Relaxed structures: P213 PtAl(100) on Pmc21 AlGaN2(110) [wurtzite (10-10)]

4 cells of PtAl(100) on 3 of AlGaN2(110), with [010] along [001]; the film is strained by +4.5% and −3.3% in the plane and −0.1% along its normal. The learned potential PET-MAD placed the film on the substrate, for up to three pairs of terminations. DFT then relaxed up to 6 Å on each side of the interface, with the rest of the substrate held and the rest of the film rigid, and the same atoms of each slab alone.

The interface (82 Al, 42 Ga, 84 N and 40 Pt atoms), relaxed in r2SCAN+rVV10:
248
Lattice="5.0877 0 0 0 18.8329 0 0 0 43.2" pbc="T T F"
N 0.598 3.94 6.749
N 0.598 10.217 6.749
N 0.598 16.495 6.749
N 0.664 0.733 6.751
N 0.664 7.01 6.751
N 0.664 13.288 6.751
Al 2.41 0.768 6.973
Ga 2.391 3.917 6.973
Al 2.41 7.046 6.973
Ga 2.391 10.195 6.973
Al 2.41 13.323 6.973
Ga 2.391 16.472 6.973
Ga 0.029 2.321 7.525
Al 0.021 5.492 7.532
Ga 0.029 8.599 7.525
Al 0.021 11.77 7.532
Ga 0.029 14.876 7.525
Al 0.021 18.048 7.532
N 3.162 2.312 7.626
N 3.219 5.51 7.564
N 3.162 8.59 7.626
N 3.219 11.788 7.564
N 3.162 14.867 7.626
N 3.219 18.065 7.564
N 0.655 2.307 9.446
N 0.578 5.511 9.405
N 0.655 8.585 9.446
N 0.578 11.789 9.405
N 0.655 14.862 9.446
N 0.578 18.067 9.405
Al 2.534 2.336 9.466
Ga 2.524 5.49 9.466
Al 2.534 8.614 9.466
Ga 2.524 11.767 9.466
Al 2.534 14.892 9.466
Ga 2.524 18.045 9.466
Al 0.013 0.778 10.317
N 3.203 0.804 10.307
Ga 0.016 3.901 10.319
N 3.137 3.882 10.343
Al 0.013 7.056 10.317
N 3.203 7.082 10.307
Ga 0.016 10.179 10.319
N 3.137 10.16 10.343
Al 0.013 13.334 10.317
N 3.203 13.359 10.307
N 3.137 16.437 10.343
Ga 0.016 16.456 10.319
N 0.58 0.807 12.122
Ga 2.542 0.782 12.137
Al 2.544 3.909 12.144
N 0.58 7.085 12.122
Ga 2.542 7.059 12.137
Al 2.544 10.186 12.144
Ga 2.542 13.337 12.137
N 0.58 13.362 12.122
Al 2.544 16.464 12.144
N 0.655 3.876 12.162
N 0.655 10.154 12.162
N 0.655 16.431 12.162
Al 0 2.348 13.046
N 3.199 2.38 13.027
Al 0 8.626 13.046
N 3.199 8.658 13.027
Al 0 14.903 13.046
N 3.199 14.936 13.027
N 3.124 5.449 13.067
Ga 5.086 5.475 13.053
N 3.124 11.727 13.067
Ga 5.086 11.752 13.053
N 3.124 18.005 13.067
Ga 5.086 18.03 13.053
N 0.58 2.379 14.842
N 0.58 8.657 14.842
N 0.58 14.934 14.842
Ga 2.542 2.354 14.856
N 0.655 5.448 14.882
Al 2.544 5.481 14.863
Ga 2.542 8.632 14.856
N 0.655 11.726 14.882
Al 2.544 11.758 14.863
Ga 2.542 14.909 14.856
N 0.655 18.003 14.882
Al 2.544 18.036 14.863
N 3.199 3.952 15.747
N 3.199 10.23 15.747
N 3.199 16.508 15.747
N 3.124 0.744 15.787
Ga 5.086 0.769 15.772
Al 0 3.92 15.765
N 3.124 7.022 15.787
Ga 5.086 7.047 15.772
Al 0 10.198 15.765
N 3.124 13.299 15.787
Ga 5.086 13.324 15.772
Al 0 16.475 15.765
N 0.655 0.743 17.602
Al 2.544 0.775 17.583
Ga 2.542 3.926 17.576
N 0.58 3.951 17.562
N 0.655 7.02 17.602
Al 2.544 7.053 17.583
N 0.58 10.229 17.562
Ga 2.542 10.204 17.576
N 0.655 13.298 17.602
Al 2.544 13.33 17.583
N 0.58 16.506 17.562
Ga 2.542 16.481 17.576
N 3.124 2.316 18.507
Ga 5.086 2.341 18.492
Al 0 5.492 18.485
N 3.199 5.524 18.466
N 3.124 8.594 18.507
Ga 5.086 8.619 18.492
Al 0 11.77 18.485
N 3.199 11.802 18.466
N 3.124 14.871 18.507
Ga 5.086 14.896 18.492
Al 0 18.047 18.485
N 3.199 18.08 18.466
N 0.654 2.315 20.305
Al 2.54 2.347 20.289
N 0.587 5.531 20.274
Ga 2.546 5.514 20.309
N 0.65 8.594 20.337
Al 2.547 8.618 20.32
N 0.588 11.792 20.265
Ga 2.542 11.775 20.285
N 0.658 14.884 20.309
Al 2.549 14.912 20.312
Ga 2.548 18.042 20.312
N 0.583 18.07 20.297
N 3.195 0.824 21.168
Al 5.081 0.796 21.194
N 3.129 3.886 21.201
Ga 5.075 3.918 21.161
Al 0.001 7.055 21.216
N 3.196 7.097 21.243
N 3.124 10.176 21.212
Ga 5.078 10.206 21.21
Al 0 13.338 21.152
N 3.207 13.372 21.161
Ga 5.086 16.46 21.222
N 3.127 16.44 21.277
N 0.623 13.365 22.911
Ga 2.531 0.835 22.998
N 0.587 0.856 22.995
N 0.674 3.884 22.96
Al 2.546 3.896 23.001
N 0.608 7.062 23.025
N 0.661 10.207 23.049
Al 2.54 10.234 23.016
Ga 2.557 13.319 22.994
Ga 2.564 7.076 23.126
N 0.669 16.409 23.072
Al 2.563 16.467 23.121
N 3.203 2.389 23.895
Al 5.05 2.409 23.889
Ga 0.036 5.438 23.949
N 3.157 5.41 23.921
Al 0.011 8.64 23.853
N 3.224 8.742 23.898
N 3.157 11.741 23.9
Ga 5.063 11.819 23.939
Al 0.013 14.841 23.887
N 3.216 14.891 23.945
Ga 0.02 18.049 23.867
N 3.149 18.087 23.896
Al 3.098 4.891 25.747
Al 3.245 18.606 25.736
Al 3.24 9.214 25.756
Al 3.134 14.306 25.755
Pt 0.577 3.872 25.974
Pt 0.591 13.307 25.97
Pt 0.737 8.541 26.187
Pt 0.751 17.956 26.194
Pt 2.995 2.309 26.277
Pt 2.996 11.766 26.426
Al 0.492 1.514 26.781
Al 0.541 6.195 26.805
Al 0.497 10.928 26.766
Al 0.546 15.616 26.827
Pt 3.141 7.066 27.011
Pt 3.146 16.483 27.025
Al 4.605 3.802 28.24
Al 4.616 13.227 28.25
Pt 2.289 0.11 28.287
Pt 2.203 4.694 28.269
Pt 2.272 9.503 28.314
Pt 2.206 14.121 28.281
Al 4.685 8.567 28.407
Al 4.7 17.988 28.405
Al 2.21 11.803 29.143
Pt 4.74 1.519 29.242
Al 2.211 2.39 29.156
Pt 4.745 10.937 29.237
Pt 4.74 6.148 29.258
Al 2.145 7.059 29.279
Pt 4.737 15.572 29.266
Al 2.146 16.487 29.283
Al 3.151 0.016 30.712
Pt 0.629 3.816 30.715
Al 3.141 4.694 30.697
Al 3.152 9.433 30.716
Pt 0.632 13.232 30.714
Al 3.142 14.112 30.702
Pt 0.624 8.539 30.755
Pt 0.628 17.959 30.756
Al 0.592 1.474 31.663
Pt 3.149 2.373 31.651
Al 0.592 6.182 31.663
Pt 3.149 7.082 31.651
Al 0.592 10.89 31.663
Pt 3.149 11.79 31.651
Al 0.592 15.598 31.663
Pt 3.149 16.498 31.651
Pt 2.192 0.011 33.137
Al 4.732 3.827 33.128
Pt 2.192 4.719 33.137
Al 4.732 8.535 33.128
Pt 2.192 9.427 33.137
Al 4.732 13.243 33.128
Pt 2.192 14.136 33.137
Al 4.732 17.952 33.128
Pt 4.721 1.459 34.018
Pt 4.721 6.168 34.018
Pt 4.721 10.876 34.018
Pt 4.721 15.584 34.018
Al 2.155 2.361 34.089
Al 2.155 7.069 34.089
Al 2.155 11.778 34.089
Al 2.155 16.486 34.089
Pt 0.553 3.842 35.569
Al 3.105 4.683 35.612
Pt 0.553 8.55 35.569
Al 3.105 9.392 35.612
Pt 0.553 13.258 35.569
Al 3.105 14.1 35.612
Pt 0.553 17.966 35.569
Al 3.105 18.808 35.612
Al 0.65 1.497 36.438
Pt 3.126 2.312 36.389
Al 0.65 6.205 36.438
Pt 3.126 7.021 36.389
Al 0.65 10.914 36.438
Pt 3.126 11.729 36.389
Al 0.65 15.622 36.438
Pt 3.126 16.437 36.389

The strained slab of P213 PtAl(100) alone (40 Al and 40 Pt atoms), relaxed in r2SCAN+rVV10:
80
Lattice="5.0877 0 0 0 18.8329 0 0 0 24" pbc="T T F"
Al 3.205 -0.001 6.79
Pt 0.556 3.874 6.834
Al 3.206 4.708 6.79
Pt 0.555 8.582 6.833
Al 3.205 9.416 6.79
Pt 0.555 13.29 6.834
Al 3.205 14.124 6.79
Pt 0.555 17.998 6.833
Al 0.529 1.522 7.583
Pt 3.062 2.352 7.625
Al 0.529 6.23 7.583
Pt 3.062 7.061 7.625
Al 0.529 10.938 7.583
Pt 3.062 11.769 7.625
Al 0.529 15.647 7.583
Pt 3.062 16.477 7.625
Al 4.658 3.832 9.126
Al 4.657 8.54 9.126
Al 4.658 13.248 9.126
Al 4.657 17.957 9.126
Pt 2.15 0.026 9.169
Pt 2.15 4.734 9.168
Pt 2.149 9.443 9.169
Pt 2.15 14.151 9.169
Pt 4.693 1.476 10.041
Pt 4.693 6.184 10.041
Pt 4.693 10.892 10.041
Pt 4.693 15.601 10.041
Al 2.137 2.366 10.053
Al 2.137 7.074 10.053
Al 2.137 11.782 10.053
Al 2.137 16.49 10.053
Al 3.101 0.01 11.538
Pt 0.554 3.832 11.549
Al 3.101 4.718 11.538
Pt 0.554 8.541 11.549
Al 3.101 9.426 11.538
Pt 0.554 13.249 11.549
Al 3.101 14.134 11.538
Pt 0.554 17.957 11.549
Al 0.546 1.479 12.479
Pt 3.103 2.379 12.467
Al 0.546 6.187 12.479
Pt 3.103 7.087 12.467
Al 0.546 10.896 12.479
Pt 3.103 11.795 12.467
Al 0.546 15.604 12.479
Pt 3.103 16.503 12.467
Al 4.686 3.832 13.944
Al 4.686 8.541 13.944
Al 4.686 13.249 13.944
Al 4.686 17.957 13.944
Pt 2.147 0.016 13.953
Pt 2.147 4.725 13.953
Pt 2.147 9.433 13.953
Pt 2.147 14.141 13.953
Pt 4.676 1.465 14.835
Pt 4.676 6.173 14.835
Pt 4.676 10.881 14.835
Pt 4.676 15.59 14.835
Al 2.11 2.367 14.905
Al 2.11 7.075 14.905
Al 2.11 11.783 14.905
Al 2.11 16.491 14.905
Pt 0.508 3.847 16.385
Al 3.06 4.689 16.428
Pt 0.508 8.555 16.385
Al 3.06 9.397 16.428
Pt 0.508 13.264 16.385
Al 3.06 14.105 16.428
Pt 0.508 17.972 16.385
Al 3.06 18.814 16.428
Pt 3.081 2.318 17.206
Pt 3.081 7.026 17.206
Pt 3.081 11.734 17.206
Pt 3.081 16.442 17.206
Al 0.605 1.503 17.255
Al 0.605 6.211 17.255
Al 0.605 10.919 17.255
Al 0.605 15.627 17.255
